Relaxed crystal structures

Li2BaGeTe4 (I-42m), relaxed in r2SCAN+rVV10:
{"group": "I-42m", "cell": {"a": 7.579, "c": 8.824}, "sites": [["Li", "4d", 0, 0.5, 0.25], ["Ba", "2a", 0, 0, 0], ["Ge", "2b", 0, 0, 0.5], ["Te", "8i", 0.1981, 0.1981, 0.3332]]}

Li2LaAlTe4 (I-42m), relaxed in r2SCAN+rVV10:
{"group": "I-42m", "cell": {"a": 7.511, "c": 8.097}, "sites": [["Li", "4d", 0, 0.5, 0.25], ["La", "2a", 0, 0, 0], ["Al", "2b", 0, 0, 0.5], ["Te", "8i", 0.2043, 0.2043, 0.3228]]}

KLi2SbTe4 (I-42m), relaxed in r2SCAN+rVV10:
{"group": "I-42m", "cell": {"a": 7.632, "c": 9.226}, "sites": [["Li", "4d", 0, 0.5, 0.25], ["K", "2a", 0, 0, 0], ["Sb", "2b", 0, 0, 0.5], ["Te", "8i", 0.2074, 0.2074, 0.3321]]}

KLi2VTe4 (I-42m), relaxed in r2SCAN+rVV10:
{"group": "I-42m", "cell": {"a": 7.51, "c": 9.036}, "sites": [["Li", "4d", 0, 0.5, 0.25], ["K", "2a", 0, 0, 0], ["V", "2b", 0, 0, 0.5], ["Te", "8i", 0.1935, 0.1935, 0.3427]]}

Na2BaGeTe4 (I-42m), relaxed in r2SCAN+rVV10:
{"group": "I-42m", "cell": {"a": 8.068, "c": 8.565}, "sites": [["Na", "4d", 0, 0.5, 0.25], ["Ba", "2a", 0, 0, 0], ["Ge", "2b", 0, 0, 0.5], ["Te", "8i", 0.1895, 0.1895, 0.3335]]}

BaCd2ZnTe4 (I-42m), relaxed in r2SCAN+rVV10:
{"group": "I-42m", "cell": {"a": 7.682, "c": 8.832}, "sites": [["Cd", "4d", 0, 0.5, 0.25], ["Ba", "2a", 0, 0, 0], ["Zn", "2b", 0, 0, 0.5], ["Te", "8i", 0.2038, 0.2038, 0.3443]]}

RbCd2AlTe4 (I-42m), relaxed in r2SCAN+rVV10:
{"group": "I-42m", "cell": {"a": 7.579, "c": 9.569}, "sites": [["Cd", "4d", 0, 0.5, 0.25], ["Rb", "2a", 0, 0, 0], ["Al", "2b", 0, 0, 0.5], ["Te", "8i", 0.2037, 0.2037, 0.3541]]}

NaCd2GaTe4 (I-42m), relaxed in r2SCAN+rVV10:
{"group": "I-42m", "cell": {"a": 6.75, "c": 11.963}, "sites": [["Cd", "4d", 0, 0.5, 0.25], ["Na", "2a", 0, 0, 0], ["Ga", "2b", 0, 0, 0.5], ["Te", "8i", 0.2264, 0.2264, 0.3773]]}
